Relaxed structures from a DFT study of gaseous TiF3Cl; name: chlorotrifluorotitanium

They can include metastable forms and fragments. An ion may have rearranged or come apart. Learned potentials proposed many of the starting structures.

The cation of TiF3Cl (1 Cl, 3 F and 1 Ti atoms, charge +1, doublet), relaxed in ωB97X-D3(BJ):
5
pbc="F F F"
Ti 0.226 0.021 0.108
F 1.362 -0.92 -0.741
F 0.606 1.679 0.139
F -0.26 -0.629 1.606
Cl -1.933 -0.15 -1.112

The anion of TiF3Cl (1 Cl, 3 F and 1 Ti atoms, charge -1, doublet), relaxed in ωB97X-D3(BJ):
5
pbc="F F F"
Ti 0.108 0.01 0.06
F 1.347 -1.199 -0.57
F 0.509 1.775 0.402
F -0.418 -0.671 1.708
Cl -1.546 0.085 -1.601
